Relaxed structures from a DFT study of these cases:
- N on O's site near the interface of amorphous Al2O3 on amorphous InGaZnO4
- N on O's site with added H near the interface of amorphous Al2O3 on amorphous InGaZnO4

They can include metastable forms and reference structures, such as a clean host or a free molecule. Learned potentials proposed many of the starting structures, and made any amorphous part.

A periodic cell (Al52Ga20HIn20NO157Zn20, charge +2), relaxed in r2SCAN:
271
Lattice="11 0 0 0 11 0 0 0 25.6374" pbc="T T T"
Ga 8.293 3.715 0.328
O 7.58 9.459 0.273
O 0.276 9.911 0.283
In 2.578 3.936 0.495
Zn 6.911 0.229 0.63
Zn 3.536 0.521 0.655
O 5.702 7.185 0.697
Ga 5.702 5.283 1.058
O 8.977 5.298 1.091
In 10.949 6.121 1.117
In 3.558 7.477 1.111
In 9.422 9.065 1.096
O 5.875 3.184 1.179
O 1.383 7.706 1.158
O 3.853 5.354 1.348
O 3.106 2.185 1.62
O 9.088 2.626 1.624
O 3.365 9.799 1.584
Zn 10.994 2.883 1.675
O 0.423 0.956 1.794
Zn 1.493 9.631 1.854
O 0.928 4.487 2.188
O 5.881 0.215 2.369
Ga 5.842 2.057 2.564
O 9.735 7.493 2.557
O 8.875 10.493 2.609
O 6.432 5.504 2.837
Zn 8.525 5.747 2.955
O 4.3 7.699 3.115
Ga 10.441 0.258 3.17
Ga 2.896 2.008 3.412
In 4.355 9.863 3.439
Zn 8.881 2.799 3.527
O 0.515 9.704 3.577
O 7.179 2.025 3.84
O 1.209 6.72 3.829
O 4.647 2.645 3.882
Zn 5.01 4.651 3.938
Ga 1.406 4.857 3.96
Ga 10.867 7.942 3.952
In 6.119 7.281 4.12
O 3.034 0.357 4.156
In 7.449 10.877 4.22
O 1.667 2.965 4.323
O 9.365 4.477 4.275
Zn 3.017 7.1 4.516
O 10.119 1.4 4.58
O 3.251 5.132 4.597
O 6.038 9.353 4.591
O 7.98 6.866 4.928
Zn 1.785 10.219 5.053
O 3.114 8.852 5.282
Ga 5.789 2.387 5.487
O 6.196 4.203 5.504
Zn 0.153 2.859 5.628
O 8.784 10.035 5.649
O 10.644 8.015 5.778
O 0.853 4.778 5.88
In 8.224 4.937 5.923
O 6.778 0.956 6.036
O 5.152 6.745 5.963
In 2.822 3.989 6.371
O 4.223 2.333 6.592
In 8.57 8.161 6.584
In 9.835 0.486 6.663
O 0.87 10.611 6.745
Zn 0.173 6.275 6.774
In 4.599 8.537 6.761
Zn 2.832 0.909 7.09
O 9.81 2.572 7.124
O 1.557 2.432 7.158
Zn 5.634 5.352 7.29
O 9.299 6.229 7.346
Ga 0.493 8.88 7.273
O 4.324 10.544 7.332
O 1.577 7.468 7.606
O 6.803 8.768 7.645
O 7.405 4.366 7.79
In 6.543 10.905 7.771
O 4.004 4.498 8.056
O 8.556 0.391 8.383
O 10.018 8.854 8.395
In 8.126 2.559 8.543
Ga 4.441 2.698 8.548
O 6.099 1.879 8.697
In 0.297 2.983 8.785
O 4.191 8.35 8.874
Zn 8.449 5.51 9.016
O 3.367 1.137 9.128
O 5.947 6.134 9.166
Ga 4.05 10.242 9.21
Zn 2.312 7.416 9.341
O 0.108 1.018 9.53
O 9.501 3.855 9.661
In 6.315 8.148 9.658
O 5.827 10.358 9.851
O 1.675 3.877 10.047
Ga 9.986 7.904 10.003
Zn 1.787 0.563 10.209
Ga 4.704 5.283 10.206
O 8.28 7.098 10.185
In 9.448 0.179 10.404
O 4.563 3.42 10.384
O 0.47 6.916 10.354
O 2.6 9.784 10.435
Zn 6.091 1.33 10.599
O 8.001 1.699 10.628
O 3.199 6.363 10.647
Ga 2.934 3.085 11.233
O 9.757 9.321 11.231
In 1.159 5.342 11.581
In 9.132 3.048 11.703
N 3.257 9.354 11.709
O 2.281 1.479 11.82
O 5.422 5.931 11.908
Zn 7.46 6.362 11.946
Ga 4.175 7.498 11.855
O 5.842 8.49 11.962
O 5.186 1.242 12.244
O 0.033 3.496 12.335
Zn 4.899 10.352 12.374
O 10.054 0.992 12.453
O 8.184 4.692 12.461
O 2.786 4.313 12.577
Ga 0.765 1.623 12.791
Ga 9.711 8.892 13.028
O 8.222 7.799 13.214
Ga 2.192 9.063 13.273
Zn 4.368 4.963 13.39
O 3.294 7.385 13.444
O 0.471 8.27 13.417
O 0.359 5.626 13.552
Ga 5.928 2.059 13.673
O 7.796 2.224 13.697
Ga 6.597 8.477 13.759
O 1.276 10.769 13.922
O 5.873 3.871 13.959
O 6.189 10.239 14.046
H 0.348 10.478 14.049
Al 7.72 4.126 14.07
Al 0.014 4.013 14.164
O 0.723 2.373 14.418
O 9.604 10.027 14.498
Al 0.543 6.95 14.626
In 9.29 1.17 14.79
O 9.367 3.776 14.888
O 7.432 5.639 15.036
O 3.055 9.28 14.992
O 5.685 7.657 15.221
O 4.114 5.725 15.315
Al 3.624 7.538 15.275
O 5.323 1.507 15.369
O 1.944 6.782 15.624
O 10.142 7.266 15.623
Al 1.969 10.436 15.745
Al 6.156 10.969 15.661
O 3.038 3.417 15.78
Al 5.803 5.751 15.836
O 0.661 4.304 15.966
Al 2.445 5.077 16.043
Al 9.801 9.027 16.006
Al 1.373 2.538 16.095
Al 8.564 6.546 16.107
O 7.82 0.332 16.191
O 2.247 1.036 16.29
O 8.147 8.352 16.308
Al 4.567 2.802 16.402
O 0.431 9.697 16.371
O 10.482 1.894 16.554
Al 9.724 3.569 16.719
O 5.713 4.157 16.769
O 5.478 9.795 16.781
Al 6.492 8.292 16.929
O 8.88 5.156 17.198
O 8.019 2.812 17.26
O 6.672 6.464 17.34
O 3.904 7.69 17.256
Al 7.237 4.33 17.646
O 2.689 10.161 17.615
Al 7.875 1.144 17.779
O 2.47 5.243 17.814
O 4.274 1.98 17.92
Al 4.158 9.324 17.856
O 1.514 2.628 18.036
Al 2.611 1.099 18.144
Al 0.932 9.6 18.098
Al 2.708 6.893 18.339
O 10.29 3.546 18.507
O 6.452 0.54 18.634
Al 10.851 1.809 18.633
O 1.352 7.968 18.555
O 10.172 9.123 18.594
Al 1.136 4.336 18.668
O 6.715 8.543 18.707
O 0.874 0.239 18.813
O 9.293 0.823 18.77
O 0.094 5.774 18.897
Al 9.431 5.079 19.23
Al 7.18 6.829 19.157
O 7.437 4.777 19.337
O 8.918 6.868 19.322
Al 10.677 7.464 19.294
Al 5.102 1.542 19.465
O 4.51 9.36 19.631
Al 9.444 10.319 19.683
Al 6.349 9.992 19.808
O 3.321 0.904 19.862
O 3.435 6.748 19.943
O 1.87 4.256 20.349
O 5.925 6.417 20.35
O 0.434 1.94 20.43
O 5.979 2.821 20.451
O 7.959 10.194 20.527
Al 0.95 0.223 20.72
Al 6.136 4.646 20.8
Al 4.811 7.78 20.754
O 5.538 0.375 20.874
O 2.047 9.779 20.852
Al 3.734 10.504 20.946
O 9.75 4.736 20.951
O 0.09 7.497 21.02
Al 2.934 5.49 21.075
O 10.423 10.394 21.097
Al 1.283 3.006 21.483
O 6.165 8.802 21.459
O 4.368 4.593 21.644
Al 6.588 1.671 21.821
Al 0.037 5.799 21.832
Al 1.647 8.19 21.792
O 3.588 8.234 22.029
O 1.804 6.287 22.17
Al 7.568 9.617 22.151
O 8.259 2.344 22.256
O 7.179 4.866 22.307
Al 8.866 4.2 22.403
O 0.98 0.506 22.529
O 2.684 2.473 22.505
O 0.406 3.969 22.641
O 3.846 10.939 22.76
Al 4.137 3.384 22.924
Al 10.596 10.258 22.885
O 6.964 0.104 23.009
O 9.043 9.082 22.999
O 5.604 2.409 23.129
O 9.771 5.945 23.111
Al 2.451 0.868 23.312
O 0.763 8.886 23.295
O 5.018 6.433 23.642
Al 6.576 5.758 23.723
Al 4.133 7.901 23.657
Al 5.329 10.82 23.735
Al 9.265 7.471 23.778
Al 8.707 1.721 23.873
O 9.995 0.526 24.209
O 9.307 3.532 24.221
O 7.571 7.165 24.217
Al 0.095 3.912 24.341
O 5.357 9.12 24.265
O 4.061 3.477 24.694
O 2.821 8.039 24.794
O 2.124 0.524 24.968
Al 5.712 2.639 25.019
Al 1.044 8.406 25.029
O 6.691 4.595 25.105
O 5.189 0.801 25.228
O 7.501 1.935 25.181
O 1.013 5.131 25.201
O 10.266 7.669 25.24
Al 6.55 8.217 25.228
O 0.573 2.568 25.381
Al 0.43 0.739 25.537

A periodic cell (Al52Ga20HIn20NO157Zn20), relaxed in r2SCAN:
271
Lattice="11 0 0 0 11 0 0 0 25.6374" pbc="T T T"
O 7.579 9.487 0.225
Ga 8.289 3.763 0.33
O 0.284 9.926 0.254
In 2.563 3.954 0.491
Zn 6.949 0.261 0.683
Zn 3.552 0.542 0.677
O 5.696 7.195 0.67
Ga 5.688 5.305 1.085
O 8.945 5.345 1.11
In 3.558 7.505 1.103
O 1.377 7.724 1.144
In 9.414 9.095 1.071
O 5.863 3.227 1.185
In 10.93 6.15 1.17
O 3.833 5.381 1.318
O 3.082 2.212 1.624
O 9.077 2.672 1.619
O 3.351 9.803 1.571
Zn 10.984 2.902 1.664
O 0.401 0.979 1.755
Zn 1.474 9.646 1.864
O 0.913 4.498 2.191
O 5.83 0.295 2.342
O 8.803 10.601 2.477
Ga 5.809 2.12 2.591
O 9.662 7.546 2.551
O 6.372 5.549 2.874
Zn 8.436 5.823 2.984
Ga 10.378 0.293 3.112
O 4.248 7.689 3.117
Ga 2.834 2.027 3.419
Zn 8.848 2.862 3.524
O 0.425 9.734 3.53
In 4.279 9.873 3.469
O 1.083 6.738 3.766
O 7.154 2.077 3.869
O 4.583 2.673 3.893
Zn 4.96 4.683 3.978
Ga 1.338 4.885 3.987
Ga 10.752 7.991 3.994
O 2.895 0.345 4.083
In 7.372 10.911 4.155
O 1.616 3.006 4.332
O 9.335 4.542 4.265
In 6.002 7.304 4.299
Zn 2.887 7.139 4.399
O 6.037 9.362 4.409
O 10.092 1.455 4.506
O 3.193 5.183 4.605
O 7.9 6.868 4.997
Zn 1.639 10.248 5.083
O 3.001 8.889 5.203
Ga 5.688 2.402 5.519
O 6.138 4.222 5.533
O 8.769 10.051 5.472
Zn 0.112 2.906 5.638
O 10.616 8.093 5.794
O 6.455 0.81 5.947
O 0.819 4.872 5.911
In 8.254 4.96 5.971
O 5.013 6.862 6.135
In 2.763 4.022 6.408
In 9.752 0.511 6.529
O 4.134 2.336 6.63
In 8.623 8.228 6.586
Zn 0.228 6.493 6.736
O 0.779 10.709 6.751
O 9.696 2.603 7.032
In 3.891 8.355 7.024
O 1.465 2.469 7.141
Zn 2.744 0.931 7.341
Zn 5.633 5.411 7.337
O 9.342 6.278 7.4
O 1.716 7.638 7.604
O 6.964 8.802 7.749
O 4.014 10.404 7.658
In 6.216 10.817 7.746
O 7.392 4.366 7.78
Ga 0.779 9.25 7.899
O 3.979 4.567 8.039
O 8.369 0.378 8.153
In 8.056 2.514 8.53
Ga 4.444 2.779 8.555
O 10.07 9.008 8.615
O 6.047 1.835 8.672
In 0.194 3.01 8.749
Zn 8.453 5.483 9.036
O 4.217 8.14 9.113
O 6.011 6.078 9.242
O 3.22 1.493 9.287
O 1.866 9.697 9.385
O 10.901 1.075 9.483
Zn 2.177 7.402 9.513
In 6.391 8.117 9.646
O 9.404 3.787 9.653
Ga 3.807 9.884 9.712
O 1.643 3.873 9.932
O 5.715 10.306 9.882
In 9.312 10.908 9.998
Zn 1.599 0.475 10.081
Ga 9.982 7.882 10.133
O 8.316 7.06 10.236
Ga 4.699 5.299 10.263
O 4.639 3.46 10.37
O 0.439 6.845 10.367
Zn 6.081 1.224 10.574
O 8.04 1.494 10.609
O 3.163 6.334 10.763
Ga 2.916 2.88 10.97
O 9.762 9.354 11.303
In 1.206 5.216 11.525
O 2.105 1.373 11.668
In 9.164 2.869 11.72
N 3.491 9.368 11.695
Ga 4.269 7.546 11.847
O 5.408 5.92 11.967
Zn 7.494 6.303 11.97
O 6.032 8.393 11.988
O 5.254 1.219 12.28
O 10.881 3.775 12.31
O 2.862 4.093 12.407
O 8.069 4.544 12.385
Zn 5.03 10.311 12.485
O 10.103 1.103 12.748
Ga 0.917 1.347 13.022
Ga 9.818 8.936 13.103
Ga 2.248 9.314 13.133
Zn 4.426 4.688 13.237
O 8.375 7.709 13.271
H 2.748 6.432 13.376
O 0.597 8.308 13.38
O 3.285 7.239 13.453
Ga 5.988 2.021 13.712
O 0.863 5.635 13.666
O 7.833 2.219 13.821
Ga 6.752 8.418 13.781
O 1.484 10.821 13.907
O 5.893 3.828 14.052
Al 0.106 4.078 14.083
Al 7.779 4.091 14.061
O 6.318 10.184 14.078
O 0.997 2.574 14.331
Al 0.693 7.045 14.647
O 9.51 9.93 14.601
In 9.348 1.053 14.781
O 9.47 3.949 14.846
O 3.123 9.227 14.932
O 7.449 5.603 15.03
O 5.723 7.622 15.214
O 4.116 5.714 15.328
O 5.351 1.44 15.389
Al 3.687 7.542 15.363
O 10.234 7.246 15.581
Al 1.983 10.435 15.609
Al 6.229 10.927 15.682
O 3.088 3.414 15.835
Al 5.809 5.679 15.807
O 2.011 6.842 15.756
Al 8.674 6.486 15.998
Al 1.425 2.544 16.071
O 0.694 4.306 16.098
Al 2.484 5.078 16.074
Al 9.843 8.981 16.082
O 7.867 0.307 16.235
O 2.247 1.004 16.289
O 8.195 8.226 16.344
O 0.507 9.652 16.34
O 10.535 1.91 16.439
Al 4.611 2.762 16.404
Al 9.828 3.612 16.658
O 5.747 4.103 16.774
O 5.547 9.752 16.788
Al 6.521 8.207 16.929
O 8.083 2.837 17.228
O 8.928 5.18 17.195
O 3.971 7.7 17.29
O 6.616 6.389 17.374
Al 7.28 4.353 17.618
O 2.756 10.165 17.645
Al 7.916 1.179 17.773
O 4.304 1.938 17.92
O 2.539 5.239 17.851
Al 4.223 9.336 17.867
O 1.547 2.596 18.049
Al 2.643 1.067 18.126
Al 1.006 9.601 18.054
Al 2.742 6.902 18.334
O 10.328 3.535 18.489
O 10.184 9.116 18.509
O 6.5 0.551 18.64
Al 10.902 1.814 18.644
Al 1.161 4.333 18.617
O 1.383 7.976 18.569
O 6.751 8.514 18.708
O 0.894 0.218 18.811
O 9.342 0.837 18.753
O 0.121 5.775 18.872
Al 7.206 6.798 19.147
Al 9.462 5.072 19.21
O 7.475 4.76 19.332
O 8.945 6.86 19.34
Al 10.699 7.462 19.269
Al 5.128 1.53 19.466
O 4.561 9.363 19.641
Al 9.488 10.315 19.641
Al 6.395 9.983 19.793
O 3.342 0.898 19.876
O 3.465 6.763 19.947
O 1.871 4.265 20.335
O 0.459 1.928 20.439
O 5.955 6.405 20.356
O 5.997 2.817 20.452
O 8.006 10.192 20.509
Al 0.991 0.211 20.709
Al 6.16 4.639 20.79
Al 4.851 7.777 20.757
O 5.574 0.37 20.873
O 9.78 4.726 20.939
O 2.084 9.772 20.851
O 0.117 7.498 20.997
Al 3.769 10.497 20.951
Al 2.952 5.489 21.052
O 10.462 10.371 21.067
Al 1.298 3.019 21.473
O 6.211 8.796 21.457
O 4.379 4.586 21.629
Al 6.602 1.675 21.824
Al 0.059 5.804 21.812
Al 1.673 8.189 21.778
O 3.621 8.25 22.022
Al 7.598 9.632 22.139
O 1.829 6.292 22.156
O 8.273 2.353 22.254
O 7.195 4.869 22.303
Al 8.882 4.212 22.392
O 1.006 0.486 22.524
O 2.695 2.475 22.495
O 0.431 3.984 22.641
O 3.873 10.952 22.761
Al 4.146 3.389 22.919
Al 10.618 10.257 22.866
O 6.982 0.112 23.006
O 9.067 9.093 22.989
O 5.617 2.421 23.127
O 9.786 5.961 23.086
Al 2.471 0.874 23.308
O 0.774 8.875 23.281
O 5.027 6.438 23.608
Al 6.584 5.765 23.716
Al 4.143 7.906 23.653
Al 9.276 7.479 23.769
Al 5.351 10.832 23.75
Al 8.716 1.744 23.88
O 10.008 0.546 24.186
O 9.312 3.561 24.213
O 7.579 7.176 24.202
Al 0.098 3.945 24.339
O 5.359 9.127 24.258
O 4.059 3.487 24.687
O 2.823 8.039 24.778
O 2.146 0.55 24.966
Al 5.716 2.656 25.026
Al 1.044 8.407 25.025
O 6.689 4.611 25.101
O 5.199 0.822 25.228
O 7.507 1.961 25.183
O 0.987 5.165 25.217
O 10.263 7.68 25.234
Al 6.556 8.229 25.218
O 0.581 2.591 25.36
Al 0.445 0.756 25.52

A periodic cell (Al52Ga20HIn20NO157Zn20), relaxed in r2SCAN:
271
Lattice="11 0 0 0 11 0 0 0 25.6374" pbc="T T T"
Ga 8.276 3.749 0.312
O 7.59 9.476 0.267
O 0.28 9.914 0.279
In 2.567 3.938 0.49
Zn 6.883 0.246 0.581
Zn 3.585 0.512 0.65
O 5.7 7.197 0.698
Ga 5.689 5.291 1.078
O 8.954 5.339 1.068
In 10.938 6.133 1.133
In 3.551 7.492 1.129
In 9.421 9.078 1.134
O 5.889 3.21 1.185
O 1.378 7.706 1.154
O 3.836 5.368 1.34
O 3.363 9.76 1.532
O 3.087 2.189 1.587
O 9.04 2.654 1.601
Zn 10.951 2.873 1.676
O 0.402 0.956 1.764
Zn 1.498 9.633 1.867
O 5.697 0.289 2.159
O 0.883 4.478 2.197
Ga 5.827 2.058 2.568
O 9.755 7.498 2.582
O 8.875 10.445 2.695
O 6.392 5.538 2.863
Zn 8.486 5.787 2.935
Ga 10.45 0.26 3.17
O 4.285 7.733 3.154
Ga 2.886 1.982 3.379
In 4.438 9.905 3.357
Zn 8.806 2.795 3.51
O 0.538 9.713 3.592
O 1.217 6.728 3.84
O 7.126 1.925 3.892
O 4.617 2.638 3.873
O 3.018 0.296 4.045
Zn 4.974 4.661 3.976
Ga 1.361 4.847 3.964
Ga 10.876 7.957 4.006
O 9.224 4.502 4.235
In 6.115 7.334 4.164
O 1.683 2.933 4.325
O 10.034 1.481 4.439
O 6.149 9.424 4.457
In 7.628 10.915 4.488
O 3.203 5.139 4.608
Zn 3.012 7.121 4.583
O 7.984 6.938 4.953
Zn 1.818 10.216 5.081
O 3.16 8.863 5.389
Ga 5.716 2.323 5.508
O 6.133 4.146 5.503
Zn 0.048 2.695 5.602
O 0.703 4.679 5.805
O 10.716 8.035 5.835
In 8.134 4.98 5.901
O 8.949 10.138 5.888
O 5.167 6.771 6.003
O 6.585 0.849 6.164
In 2.708 3.875 6.288
O 4.127 2.241 6.587
In 8.643 8.206 6.639
Zn 0.096 6.236 6.673
O 1.01 10.538 6.824
In 4.568 8.539 6.894
O 1.42 2.363 7.105
O 9.709 2.404 7.159
In 9.989 0.276 7.296
Zn 2.748 0.844 7.325
Zn 5.582 5.358 7.333
O 9.242 6.235 7.347
O 1.618 7.196 7.528
Ga 0.766 8.81 7.502
O 6.768 8.766 7.635
O 7.351 4.343 7.749
O 4.101 10.446 7.833
O 3.894 4.545 7.919
In 6.309 10.899 8.013
O 10.114 8.873 8.398
In 8.046 2.53 8.533
Ga 4.373 2.801 8.474
O 8.337 0.304 8.636
O 5.997 1.911 8.744
In 0.221 3.034 8.737
O 4.23 8.003 8.924
Zn 8.366 5.516 9.015
Zn 2.458 6.822 9.142
O 3.103 1.632 9.233
O 10.861 0.977 9.339
O 6.069 6.003 9.308
O 1.794 9.578 9.315
O 9.434 3.885 9.591
In 6.418 8.073 9.662
Ga 3.864 9.684 9.686
Zn 1.63 0.469 9.93
O 1.596 4.022 9.91
O 5.773 10.128 9.992
Ga 10.038 7.954 10.052
H 1.53 9.02 10.072
O 8.352 7.129 10.202
O 4.616 3.444 10.363
O 0.545 6.991 10.385
Ga 4.84 5.262 10.461
In 9.288 0.27 10.605
Zn 5.936 1.835 10.706
O 7.9 1.876 10.721
O 3.258 6.276 10.741
Ga 2.805 2.953 10.932
O 9.802 9.382 11.287
O 1.984 1.409 11.537
In 1.257 5.376 11.617
N 3.511 9.35 11.589
In 9.163 3.2 11.661
Zn 7.499 6.477 12.039
Ga 4.251 7.512 11.959
O 6.069 8.325 12.048
O 5.405 5.901 12.117
Zn 5.171 10.297 12.224
O 5.21 1.226 12.311
O 10.953 3.775 12.296
O 2.827 4.09 12.409
O 10.045 1.077 12.506
O 8.047 4.716 12.451
Ga 0.872 1.29 12.939
Ga 9.863 8.946 13.103
Ga 2.364 9.198 13.155
O 8.392 7.784 13.328
Zn 4.264 4.782 13.426
O 0.601 8.319 13.377
O 3.24 7.409 13.469
Ga 5.953 2.021 13.745
O 0.732 5.636 13.681
O 7.811 2.248 13.812
Ga 6.749 8.471 13.849
O 1.513 10.788 13.797
O 5.848 3.829 14.031
Al 0.066 4.062 14.099
Al 7.708 4.124 14.083
O 6.324 10.236 14.063
O 0.804 2.444 14.325
Al 0.71 7.061 14.628
O 9.541 10.014 14.572
In 9.309 1.116 14.779
O 9.417 3.937 14.846
O 3.131 9.306 15.027
O 7.421 5.632 15.059
O 5.723 7.648 15.248
O 4.1 5.731 15.29
Al 3.641 7.574 15.284
O 5.329 1.464 15.421
Al 1.928 10.483 15.531
O 10.24 7.297 15.573
Al 6.205 10.947 15.681
O 3.049 3.422 15.769
Al 5.784 5.754 15.837
O 1.992 6.849 15.774
O 0.67 4.29 16.023
Al 8.683 6.526 15.98
Al 1.375 2.537 16.055
Al 2.446 5.091 16.05
Al 9.839 9.029 16.061
O 7.847 0.343 16.232
O 2.213 1.014 16.273
O 8.186 8.269 16.323
O 0.494 9.707 16.329
Al 4.58 2.804 16.398
O 10.484 1.924 16.474
Al 9.777 3.628 16.666
O 5.706 4.157 16.776
O 5.546 9.776 16.802
Al 6.521 8.24 16.948
O 8.043 2.881 17.231
O 8.922 5.218 17.187
O 3.96 7.707 17.277
O 6.61 6.42 17.4
Al 7.251 4.413 17.614
O 2.749 10.217 17.719
Al 7.887 1.216 17.771
O 2.513 5.236 17.828
Al 4.195 9.346 17.844
O 4.266 1.989 17.918
O 1.52 2.615 18.028
Al 1.006 9.633 18.041
Al 2.622 1.084 18.121
Al 2.721 6.911 18.301
O 10.31 3.564 18.484
O 1.369 7.997 18.541
O 10.175 9.142 18.498
O 6.47 0.588 18.632
Al 10.87 1.833 18.635
Al 1.152 4.341 18.635
O 6.76 8.545 18.718
O 0.853 0.242 18.811
O 9.305 0.87 18.761
O 0.122 5.793 18.878
Al 9.455 5.1 19.207
Al 7.205 6.83 19.163
O 7.47 4.795 19.333
O 8.946 6.887 19.342
Al 10.699 7.489 19.258
Al 5.104 1.569 19.456
O 4.553 9.382 19.633
Al 9.475 10.338 19.63
Al 6.377 10.017 19.784
O 3.318 0.944 19.879
O 3.445 6.776 19.923
O 1.873 4.266 20.335
O 0.44 1.951 20.432
O 5.988 2.85 20.436
O 5.946 6.434 20.363
O 7.991 10.212 20.498
Al 0.97 0.229 20.701
Al 4.83 7.802 20.744
Al 6.154 4.666 20.788
O 2.072 9.788 20.845
O 5.558 0.403 20.864
O 9.774 4.75 20.934
Al 3.749 10.529 20.92
Al 2.941 5.51 21.041
O 0.113 7.523 20.991
O 10.444 10.387 21.064
Al 1.292 3.025 21.474
O 6.187 8.825 21.464
O 4.37 4.615 21.626
Al 6.596 1.702 21.805
Al 0.045 5.827 21.806
Al 1.668 8.203 21.775
O 3.604 8.23 22.027
O 1.81 6.295 22.149
Al 7.596 9.642 22.123
O 8.274 2.363 22.237
O 7.198 4.885 22.299
Al 8.885 4.218 22.386
O 0.994 0.504 22.515
O 2.689 2.488 22.505
O 0.408 3.979 22.639
O 3.853 10.946 22.732
Al 4.138 3.414 22.912
Al 10.61 10.264 22.861
O 6.98 0.124 22.989
O 9.057 9.097 22.984
O 5.619 2.464 23.102
O 9.782 5.976 23.088
Al 2.463 0.875 23.302
O 0.769 8.887 23.286
O 5.027 6.438 23.64
Al 6.586 5.771 23.716
Al 4.135 7.9 23.659
Al 5.339 10.816 23.694
Al 9.271 7.491 23.777
Al 8.712 1.737 23.859
O 10.003 0.539 24.185
O 9.306 3.556 24.208
O 7.577 7.179 24.216
Al 0.095 3.921 24.338
O 5.359 9.128 24.264
O 4.062 3.506 24.683
O 2.817 8.025 24.786
O 2.141 0.533 24.96
Al 5.712 2.663 25
Al 1.043 8.41 25.029
O 5.175 0.836 25.143
O 6.683 4.609 25.095
O 7.494 1.95 25.151
O 1.001 5.139 25.209
O 10.26 7.684 25.244
Al 6.554 8.229 25.231
O 0.566 2.574 25.372
Al 0.445 0.74 25.527
